Relaxed structures from a DFT study of interstitial H near the interface of amorphous HfO2 on amorphous Al2O3

They can include metastable forms and reference structures, such as a clean host or a free molecule. Learned potentials proposed many of the starting structures, and made any amorphous part.

A periodic cell (Al52HHf40O158, charge -1), relaxed in r2SCAN:
251
Lattice="11 0 0 0 11 0 0 0 23.3476" pbc="T T T"
Al 7.819 5.752 0.001
Al 3.333 7.172 0.008
O 0.78 4.534 0.143
Hf 0.082 6.575 0.214
Hf 1.213 9.517 0.338
Hf 4.735 2.335 0.448
O 2.444 0.185 0.535
O 9.697 3.094 0.503
O 3.78 5.464 0.522
O 7.176 7.282 0.632
Hf 8.21 1.839 0.781
Hf 4.551 9.996 0.943
O 10.112 8.27 1.127
Hf 8.119 8.972 1.053
O 1.774 7.61 1.157
O 4.456 7.834 1.313
O 8.64 10.994 1.478
O 7.514 4.996 1.601
O 1.016 1.954 1.684
Hf 5.387 5.837 1.843
O 6.354 9.839 1.767
O 4.423 1.197 2.02
O 5.1 3.785 1.966
O 10.226 5.684 2.015
Hf 0.094 3.796 2.14
O 0.932 9.846 2.362
O 7.089 1.766 2.61
O 3.487 9.951 2.629
Hf 2.377 0.732 2.76
O 1.667 4.411 3.046
Hf 2.925 8.015 3.049
Hf 10.698 8.299 3.135
O 8.466 9.023 3.146
Hf 8.449 5.268 3.349
O 3.929 6.295 3.318
Hf 7.412 10.893 3.347
O 9.566 3.492 3.526
O 6.605 6.469 3.494
Hf 5.299 2.635 3.667
O 1.227 7.161 3.696
O 3.494 1.827 4.156
O 9.44 6.963 4.187
O 7.103 3.97 4.335
O 1.27 0.857 4.442
O 8.973 0.551 4.49
O 4.511 4.234 4.611
Hf 2.603 5.186 4.604
Hf 7.471 7.945 4.721
O 6.365 9.759 4.702
O 3.225 8.565 4.929
Hf 8.399 2.506 5.046
O 10.794 9.146 4.955
O 6.452 1.572 5.16
Hf 10.783 0.094 5.481
O 1.912 3.53 5.574
Hf 5.711 5.569 5.625
O 7.749 6.054 5.739
O 5.771 7.602 5.866
O 1.316 6.062 6.05
Hf 4.64 9.29 6.022
O 4.169 0.268 6.104
Hf 2.625 1.639 6.118
O 10.049 5.087 6.12
Hf 10.519 7.188 6.095
O 10.29 2.082 6.173
O 8.59 8.618 6.207
O 3.807 5.901 6.442
O 1.412 0.018 6.836
O 8.101 3.172 6.899
O 4.329 2.813 7.001
Hf 0.631 4.13 7.013
Hf 5.654 1.246 7.193
O 0.908 8.213 7.319
O 9.902 10.621 7.406
O 7.735 0.826 7.508
O 6.265 5.003 7.497
Hf 8.414 5.107 7.476
Hf 7.921 9.838 7.575
Hf 2.545 6.958 7.665
O 5.883 10.127 7.681
O 1.581 2.429 7.844
O 3.686 8.706 7.826
O 9.574 6.929 7.854
Hf 9.437 1.797 8.081
O 10.057 3.814 8.414
O 1.49 5.332 8.4
Hf 0.632 9.936 8.382
Hf 4.877 4.029 8.62
O 3.849 0.808 8.708
O 5.993 2.352 8.93
O 4.109 5.895 9.277
O 10.981 0.817 9.379
O 8.371 9.246 9.366
Hf 4.244 9.931 9.428
O 8.348 5.48 9.521
Hf 2.161 1.66 9.657
O 3.184 3.499 9.681
O 2.101 10.345 9.757
O 2.235 7.304 9.923
Hf 9.408 7.331 9.864
O 10.981 8.659 9.911
O 8.86 2.182 9.984
O 5.763 8.449 9.992
Hf 2.179 5.214 10.289
O 5.791 10.94 10.442
O 0.784 3.764 10.545
Hf 9.553 4.058 10.52
O 5.578 3.984 10.777
Hf 5.481 1.888 10.875
Hf 4.505 7.136 10.854
O 10.494 6.034 10.998
Hf 7.204 9.601 11.055
O 3.62 8.953 11.234
Hf 10.127 0.864 11.311
O 3.617 1.485 11.302
Hf 1.501 8.893 11.385
O 8.338 7.86 11.48
O 1.213 1.44 11.634
O 8.16 0.29 11.727
O 8.199 4.433 12.024
O 3.19 5.929 11.993
O 6.101 6.482 12.016
O 10.135 2.73 12.118
Al 6.466 4.736 12.056
O 10.92 10.098 12.061
Al 0.848 3.192 12.236
O 6.352 2.058 12.691
Al 2.632 1.208 12.826
Al 10.706 6.263 12.764
O 1.079 7.432 12.818
Al 7.446 7.314 12.961
O 6.794 9.078 12.981
O 0.6 4.78 13.097
O 2.074 10.358 13.174
Al 8.017 1.301 13.313
O 2.252 2.975 13.339
O 9.023 6.326 13.543
O 9.731 0.689 13.602
Al 2.713 6.546 13.624
O 4.148 0.614 13.691
O 6.541 4.557 13.847
Al 0.274 10.636 13.825
Al 8.335 4.521 13.959
O 3.489 8.145 13.992
Al 5.524 1.526 14.202
O 8.563 2.781 14.232
Al 3.497 9.973 14.284
O 6.925 0.452 14.51
O 4.346 5.824 14.467
O 0.856 1.201 14.663
Al 1.483 4.02 14.709
O 6.712 7.276 14.721
Al 6.773 9.685 14.655
Al 10.174 2.084 14.809
Al 4.852 7.497 15.004
Al 5.36 4.578 15.137
O 1.937 5.775 15.073
O 10.786 9.613 15.188
O 10.75 3.788 15.293
O 5.123 9.458 15.282
O 5.171 2.768 15.437
O 8.183 9.157 15.583
O 8.399 5.176 15.776
O 2.981 10.731 15.808
Al 8.185 7.28 15.858
O 2.206 3.071 16.051
O 9.524 1.182 16.18
O 9.968 7.041 16.162
Al 1.87 1.137 16.26
Al 9.295 10.378 16.335
Al 10.24 5.164 16.412
Al 0.035 8.424 16.486
O 4.249 7.281 16.669
Al 2.303 6.232 16.798
O 5.849 4.92 16.858
Al 4.283 10.305 17.012
H 0.641 0.579 17.147
O 1.614 7.897 17.139
Al 5.493 2.321 17.197
O 7.23 2.841 17.33
Al 7.614 4.648 17.306
O 0.736 5.478 17.331
O 5.421 0.622 17.408
Al 8.508 1.648 17.505
O 7.335 7.172 17.454
O 10.242 9.572 17.626
O 8.027 10.97 17.606
O 2.81 1.533 17.801
Al 2.582 3.326 17.767
Al 5.58 7.591 17.78
O 9.605 4.384 17.93
O 3.217 5.109 17.871
O 5.458 9.29 17.995
O 2.96 10.059 18.248
O 4.527 3.174 18.476
Al 4.939 4.97 18.452
Al 6.759 10.325 18.607
Al 2.111 8.643 18.673
O 1.214 3.492 18.947
Al 0.206 4.991 18.996
O 7.612 5.135 19.04
O 9.122 2.072 19.08
Al 10.748 10.43 19.119
O 5.307 6.579 19.169
Al 7.98 7.026 19.233
Al 2.756 0.512 19.293
O 9.685 6.947 19.508
O 7.557 8.914 19.46
O 0.939 0.623 19.635
Al 8.833 3.859 19.561
O 0.678 9.009 19.634
O 1.11 6.259 19.933
O 3.059 7.929 19.953
O 6.709 0.453 20.088
Al 1.067 2.293 20.233
O 5.393 4.469 20.324
O 9.501 10.814 20.324
O 2.81 1.999 20.361
Al 4.029 3.229 20.401
Al 10.995 7.585 20.413
Al 8.29 1.285 20.486
O 10.291 4.237 20.525
O 3.847 10.653 20.554
Al 2.686 6.323 20.76
O 7.879 3.061 20.861
Al 5.744 6.123 20.995
O 7.268 7.023 20.98
O 3.001 4.553 21.109
Al 4.011 8.899 21.143
Al 7.258 8.769 21.177
Al 5.329 0.342 21.282
O 5.119 2.275 21.449
O 5.684 9.398 21.624
Al 6.433 3.53 21.653
O 4.346 6.997 21.721
O 0.511 2.439 21.927
O 0.097 8.1 22.138
Al 9.598 10.64 22.063
O 8.515 1.016 22.28
Al 10.398 3.888 22.335
O 6.43 5.14 22.439
O 1.962 6.365 22.414
O 8.434 9.331 22.395
O 9.472 5.554 22.715
O 3.132 8.986 22.778
Al 2.532 4.583 22.889
O 0.103 10.968 22.882
O 5.216 0.444 23.06
O 2.86 2.829 23.243
Al 1.387 1.579 23.291
O 6.672 2.767 23.313

A periodic cell (Al52HHf40O158, charge +1), relaxed in r2SCAN:
251
Lattice="11 0 0 0 11 0 0 0 23.3476" pbc="T T T"
Al 3.322 7.153 0.045
O 0.776 4.507 0.149
Hf 0.065 6.548 0.251
Hf 1.218 9.497 0.36
O 2.444 0.161 0.543
Hf 4.714 2.273 0.454
O 9.693 3.072 0.513
O 3.77 5.443 0.536
O 7.171 7.278 0.572
Hf 8.189 1.842 0.822
Hf 4.538 9.982 1.002
Hf 8.101 8.948 1.102
O 1.767 7.597 1.171
O 10.093 8.24 1.151
O 4.449 7.814 1.344
O 8.623 10.985 1.468
O 7.483 4.982 1.582
O 1.01 1.937 1.679
O 6.342 9.819 1.81
Hf 5.362 5.798 1.867
O 4.43 1.126 2.018
O 5.072 3.739 1.954
O 10.198 5.639 2.004
Hf 0.087 3.767 2.157
O 0.901 9.864 2.358
O 7.073 1.762 2.618
O 3.451 9.924 2.676
Hf 2.355 0.715 2.766
O 1.658 4.413 3.043
Hf 2.909 7.987 3.09
Hf 10.675 8.335 3.16
O 8.462 9.037 3.176
Hf 8.441 5.264 3.333
O 3.917 6.269 3.336
Hf 7.391 10.892 3.384
O 9.552 3.48 3.529
O 6.609 6.467 3.479
Hf 5.293 2.622 3.671
O 1.186 7.173 3.701
O 3.478 1.828 4.133
O 9.429 6.958 4.178
O 7.089 3.966 4.332
O 1.256 0.856 4.442
O 8.97 0.557 4.488
O 4.512 4.22 4.607
Hf 2.603 5.15 4.612
Hf 7.464 7.929 4.734
O 6.358 9.747 4.73
Hf 8.393 2.51 5.048
O 3.207 8.497 4.981
O 10.782 9.155 4.984
O 6.453 1.549 5.145
Hf 10.766 0.108 5.487
O 1.888 3.511 5.565
Hf 5.718 5.548 5.632
O 7.748 6.042 5.738
O 5.752 7.576 5.858
Hf 4.636 9.277 6.029
O 4.166 0.255 6.073
Hf 2.621 1.63 6.098
O 10.055 5.093 6.124
O 1.334 6.055 6.051
Hf 10.528 7.184 6.094
O 10.282 2.087 6.18
O 8.58 8.605 6.22
O 3.818 5.824 6.494
O 1.412 0.025 6.833
O 8.096 3.179 6.899
O 4.319 2.809 6.971
Hf 0.63 4.137 7.017
Hf 5.643 1.238 7.175
O 0.915 8.206 7.323
O 9.895 10.624 7.408
O 7.72 0.826 7.498
O 6.277 5.012 7.514
Hf 8.418 5.114 7.482
Hf 7.916 9.837 7.576
Hf 2.559 6.949 7.659
O 5.872 10.12 7.681
O 1.591 2.437 7.834
O 3.694 8.697 7.847
O 9.583 6.93 7.859
Hf 9.414 1.804 8.074
O 10.056 3.815 8.414
O 1.479 5.348 8.414
Hf 0.637 9.935 8.358
Hf 4.841 4.054 8.573
O 3.854 0.802 8.662
O 5.978 2.386 8.89
O 4.088 5.917 9.282
O 10.979 0.828 9.363
O 8.376 9.253 9.371
Hf 4.267 9.942 9.42
O 8.36 5.489 9.536
Hf 2.194 1.662 9.605
O 3.171 3.519 9.689
O 2.108 10.349 9.748
Hf 9.411 7.342 9.865
O 10.977 8.688 9.914
O 8.841 2.192 9.985
O 2.22 7.322 9.955
O 5.772 8.468 10.011
Hf 2.168 5.238 10.299
O 5.842 10.968 10.405
Hf 9.565 4.064 10.507
O 0.757 3.801 10.557
Hf 5.566 1.926 10.834
O 5.602 4.016 10.756
Hf 4.509 7.151 10.854
O 10.512 6.063 11.008
Hf 7.224 9.618 11.056
O 3.625 8.974 11.244
Hf 10.161 0.851 11.27
O 3.697 1.495 11.25
Hf 1.506 8.898 11.344
O 8.354 7.883 11.496
O 1.255 1.459 11.581
O 8.219 0.287 11.757
O 8.234 4.449 12.033
Al 6.503 4.778 12.017
O 3.203 5.952 12.023
O 6.115 6.518 12.016
O 10.132 2.693 12.12
O 10.939 10.12 12.089
Al 0.835 3.182 12.22
Al 2.703 1.221 12.713
O 6.431 2.09 12.666
Al 10.724 6.288 12.765
O 1.103 7.459 12.84
Al 7.455 7.345 12.969
O 6.8 9.11 12.998
O 0.599 4.777 13.101
O 2.091 10.458 13.189
Al 8.083 1.344 13.304
O 2.21 2.921 13.36
O 9.045 6.351 13.565
Al 2.723 6.63 13.625
O 4.173 0.687 13.703
O 9.761 0.713 13.701
O 6.564 4.63 13.818
Al 0.287 10.658 13.839
Al 8.35 4.554 13.942
O 3.521 8.216 14.018
Al 5.586 1.582 14.159
Al 3.521 10.029 14.249
O 8.59 2.819 14.287
O 6.975 0.51 14.525
O 4.343 5.908 14.534
Al 1.486 4.085 14.655
O 6.728 7.314 14.745
Al 6.815 9.744 14.653
O 0.825 1.198 14.841
Al 10.174 2.115 14.888
Al 4.886 7.568 15.034
Al 5.395 4.661 15.103
O 1.918 5.829 15.061
O 10.802 9.64 15.208
O 5.216 2.862 15.343
O 10.808 3.796 15.337
O 5.158 9.561 15.301
O 8.206 9.188 15.601
O 8.402 5.202 15.784
O 2.965 10.738 15.794
Al 8.2 7.3 15.867
Al 2.147 1.316 15.964
O 2.349 3.158 16
O 9.975 7.071 16.198
O 9.658 1.213 16.328
Al 9.316 10.418 16.317
Al 10.221 5.169 16.414
Al 0.036 8.456 16.495
O 4.36 7.478 16.72
Al 2.205 6.26 16.785
O 5.852 4.862 16.882
Al 4.339 10.225 16.957
Al 5.517 2.515 17.101
O 1.612 7.925 17.139
O 4.958 0.882 17.249
Al 7.651 4.649 17.326
O 0.701 5.483 17.344
O 7.252 2.832 17.357
H 3.667 1.3 17.541
O 7.389 7.186 17.492
Al 8.53 1.655 17.568
O 10.315 9.694 17.627
O 7.972 10.995 17.583
O 2.623 1.511 17.73
Al 2.546 3.475 17.758
O 3.199 5.235 17.846
Al 5.673 7.696 17.842
O 9.569 4.348 17.912
O 5.607 9.438 18.035
O 2.991 10.055 18.237
O 4.378 3.217 18.388
Al 4.905 5.034 18.451
Al 2.137 8.627 18.684
Al 6.999 10.208 18.775
O 1.182 3.527 18.908
Al 0.146 5.059 19.03
O 9.151 2.044 19.138
O 7.626 5.115 19.065
O 5.354 6.623 19.179
Al 10.699 10.367 19.223
Al 8.054 6.936 19.272
Al 2.687 0.424 19.373
O 0.871 0.641 19.499
O 9.785 6.798 19.483
O 7.75 8.821 19.546
Al 8.831 3.83 19.584
O 0.689 8.978 19.657
O 1.16 6.246 19.942
O 3.079 7.916 19.959
O 6.742 0.427 20.095
Al 1.002 2.32 20.192
O 2.761 1.981 20.27
O 5.356 4.45 20.252
Al 3.99 3.21 20.387
O 9.476 10.788 20.391
Al 8.293 1.291 20.55
O 10.302 4.196 20.528
Al 0.035 7.536 20.453
O 3.792 10.625 20.599
Al 2.713 6.306 20.795
O 7.853 3.049 20.861
Al 5.751 6.087 20.991
O 7.313 6.944 21.004
O 2.99 4.522 21.118
Al 4.017 8.857 21.173
Al 5.324 0.293 21.271
Al 7.301 8.675 21.259
O 5.094 2.231 21.392
O 5.712 9.359 21.504
Al 6.399 3.482 21.653
O 4.352 6.962 21.726
O 0.505 2.407 21.906
Al 9.573 10.638 22.146
O 0.077 8.069 22.154
O 8.511 1.024 22.314
Al 10.399 3.866 22.359
O 6.403 5.09 22.412
O 1.961 6.347 22.43
O 8.431 9.318 22.448
O 9.465 5.525 22.707
O 3.151 8.958 22.798
Al 2.526 4.558 22.907
O 0.119 10.952 22.878
O 5.202 0.378 23.041
O 2.854 2.792 23.224
Al 1.372 1.548 23.29
O 6.636 2.713 23.297
Al 7.797 5.728 23.324

A periodic cell (Al52HHf40O158, net moment 1 μB), relaxed in r2SCAN:
251
Lattice="11 0 0 0 11 0 0 0 23.3476" pbc="T T T"
Al 3.319 7.164 0.023
O 0.768 4.518 0.151
Hf 0.061 6.557 0.246
Hf 1.205 9.506 0.345
Hf 4.711 2.3 0.449
O 2.431 0.172 0.534
O 9.683 3.079 0.511
O 3.767 5.455 0.532
O 7.139 7.263 0.621
Hf 8.182 1.842 0.81
Hf 4.528 9.992 0.975
Hf 8.082 8.947 1.09
O 1.757 7.608 1.167
O 10.07 8.236 1.151
O 4.437 7.827 1.33
O 8.611 10.983 1.472
O 7.489 4.976 1.592
O 1.002 1.943 1.683
O 6.328 9.827 1.8
Hf 5.368 5.82 1.854
O 4.415 1.153 2.015
O 5.074 3.76 1.961
O 10.198 5.647 2.015
Hf 0.081 3.774 2.154
O 0.89 9.863 2.354
O 7.067 1.763 2.617
O 3.445 9.935 2.652
Hf 2.354 0.723 2.763
O 1.652 4.411 3.049
Hf 2.905 7.995 3.07
Hf 10.672 8.331 3.151
O 8.451 9.033 3.17
Hf 8.438 5.262 3.338
O 3.914 6.278 3.326
Hf 7.39 10.893 3.373
O 9.55 3.479 3.532
O 6.602 6.463 3.49
Hf 5.289 2.629 3.669
O 1.189 7.176 3.698
O 3.479 1.828 4.142
O 9.424 6.96 4.184
O 7.09 3.966 4.34
O 1.257 0.856 4.446
O 8.965 0.556 4.491
O 4.506 4.225 4.614
Hf 2.6 5.162 4.611
Hf 7.459 7.932 4.733
O 6.354 9.749 4.722
O 3.208 8.528 4.956
O 10.775 9.154 4.978
Hf 8.389 2.508 5.054
O 6.449 1.556 5.152
Hf 10.767 0.103 5.489
O 1.897 3.516 5.573
Hf 5.709 5.553 5.638
O 7.742 6.047 5.751
O 5.753 7.584 5.863
O 1.316 6.055 6.048
Hf 4.632 9.28 6.024
O 4.168 0.26 6.08
Hf 2.622 1.63 6.107
O 10.044 5.084 6.126
Hf 10.515 7.181 6.093
O 10.281 2.084 6.184
O 8.577 8.607 6.221
O 3.804 5.866 6.464
O 1.409 0.019 6.836
O 8.091 3.173 6.909
O 4.327 2.81 6.995
Hf 0.625 4.13 7.015
Hf 5.644 1.237 7.185
O 0.905 8.208 7.319
O 9.895 10.621 7.412
O 7.723 0.821 7.506
O 6.264 5.005 7.516
Hf 8.411 5.108 7.486
Hf 7.915 9.833 7.583
Hf 2.543 6.953 7.658
O 5.873 10.116 7.682
O 1.585 2.43 7.838
O 3.688 8.697 7.837
O 9.578 6.924 7.861
Hf 9.419 1.797 8.085
O 10.055 3.81 8.42
O 1.483 5.337 8.404
Hf 0.634 9.934 8.37
Hf 4.863 4.031 8.614
O 3.848 0.79 8.665
O 5.987 2.357 8.921
O 4.103 5.9 9.288
O 10.98 0.82 9.374
O 8.378 9.245 9.374
Hf 4.262 9.929 9.42
O 8.355 5.481 9.537
Hf 2.191 1.655 9.619
O 3.171 3.51 9.684
O 2.108 10.342 9.752
O 2.221 7.312 9.93
Hf 9.412 7.333 9.868
O 10.978 8.675 9.918
O 8.847 2.183 9.994
O 5.777 8.452 10.006
Hf 2.172 5.23 10.292
O 5.83 10.946 10.418
Hf 9.563 4.058 10.52
O 0.767 3.792 10.556
O 5.597 3.989 10.779
Hf 5.567 1.896 10.872
Hf 4.518 7.136 10.858
O 10.504 6.048 11.011
Hf 7.223 9.604 11.064
O 3.627 8.956 11.235
Hf 10.161 0.852 11.294
O 3.689 1.491 11.254
Hf 1.509 8.89 11.358
O 8.352 7.867 11.496
O 1.257 1.45 11.597
O 8.209 0.28 11.755
O 8.224 4.434 12.042
O 3.195 5.946 12.006
O 6.116 6.493 12.023
O 10.146 2.705 12.121
Al 6.49 4.749 12.051
O 10.949 10.111 12.087
Al 0.855 3.183 12.227
Al 2.708 1.213 12.742
O 6.427 2.075 12.698
Al 10.722 6.274 12.771
O 1.095 7.446 12.829
Al 7.457 7.325 12.973
O 6.804 9.09 12.998
O 0.613 4.776 13.105
O 2.102 10.429 13.192
Al 8.078 1.319 13.322
O 2.242 2.936 13.346
O 9.043 6.335 13.563
Al 2.722 6.597 13.624
O 4.205 0.64 13.668
O 9.778 0.711 13.665
O 6.559 4.588 13.847
Al 0.306 10.655 13.845
Al 8.348 4.536 13.964
O 3.512 8.187 14.001
Al 5.586 1.544 14.198
O 8.598 2.8 14.28
Al 3.537 10.008 14.263
O 6.982 0.469 14.526
O 4.35 5.861 14.484
Al 1.503 4.075 14.677
O 6.726 7.293 14.739
Al 6.802 9.704 14.666
O 0.858 1.208 14.792
Al 10.194 2.108 14.871
Al 4.869 7.526 15.019
Al 5.37 4.61 15.127
O 1.932 5.825 15.072
O 10.809 9.632 15.206
O 10.806 3.794 15.334
O 5.146 9.493 15.3
O 5.199 2.805 15.396
O 8.206 9.164 15.603
O 8.411 5.191 15.79
O 3.014 10.782 15.787
Al 8.195 7.284 15.874
O 2.349 3.165 16
Al 2.109 1.307 16.068
O 9.972 7.066 16.2
O 9.61 1.199 16.28
Al 9.306 10.396 16.337
Al 10.241 5.171 16.427
Al 0.047 8.444 16.497
O 4.284 7.337 16.687
Al 2.279 6.255 16.804
O 5.844 4.897 16.873
Al 4.323 10.299 16.994
O 1.615 7.915 17.149
Al 5.498 2.386 17.157
O 5.305 0.71 17.317
H 0.659 1.066 17.274
Al 7.624 4.654 17.322
O 0.728 5.49 17.345
O 7.239 2.844 17.353
Al 8.501 1.644 17.548
O 7.352 7.17 17.476
O 10.332 9.683 17.629
O 8.008 10.966 17.599
O 2.593 1.546 17.769
Al 2.551 3.393 17.775
Al 5.605 7.619 17.806
O 9.593 4.371 17.933
O 3.198 5.168 17.891
O 5.512 9.334 18.026
O 2.956 10.065 18.216
O 4.426 3.168 18.422
Al 4.913 4.981 18.455
Al 2.115 8.647 18.685
Al 6.859 10.254 18.688
O 1.181 3.523 18.944
Al 0.168 5.03 19.02
O 9.132 2.046 19.117
O 7.617 5.124 19.059
O 5.322 6.585 19.176
Al 10.7 10.373 19.229
Al 2.716 0.495 19.282
Al 8.008 6.978 19.259
O 9.727 6.882 19.502
O 7.65 8.87 19.501
O 0.878 0.626 19.563
Al 8.825 3.839 19.576
O 0.679 8.982 19.672
O 3.064 7.92 19.949
O 1.123 6.248 19.955
O 6.712 0.433 20.087
Al 1.018 2.303 20.212
O 2.767 1.987 20.313
O 5.366 4.444 20.278
Al 3.993 3.212 20.395
O 9.464 10.787 20.391
Al 8.275 1.281 20.526
O 10.278 4.221 20.538
Al 0.005 7.549 20.454
O 3.805 10.643 20.549
Al 2.695 6.312 20.779
O 7.85 3.046 20.858
Al 5.736 6.098 20.987
O 7.277 6.986 20.995
O 2.992 4.535 21.121
Al 3.998 8.886 21.148
Al 7.265 8.725 21.214
Al 5.306 0.315 21.267
O 5.09 2.248 21.422
Al 6.401 3.499 21.648
O 5.681 9.38 21.556
O 4.338 6.975 21.721
O 0.494 2.419 21.918
Al 9.554 10.636 22.139
O 0.075 8.086 22.164
O 8.484 1.019 22.307
Al 10.387 3.877 22.352
O 6.407 5.109 22.417
O 1.952 6.355 22.426
O 8.405 9.314 22.438
O 9.456 5.542 22.72
O 3.13 8.973 22.782
Al 2.519 4.572 22.902
O 0.09 10.96 22.891
O 5.191 0.406 23.045
O 2.844 2.81 23.236
Al 1.366 1.563 23.291
O 6.639 2.739 23.305
Al 7.792 5.734 23.337
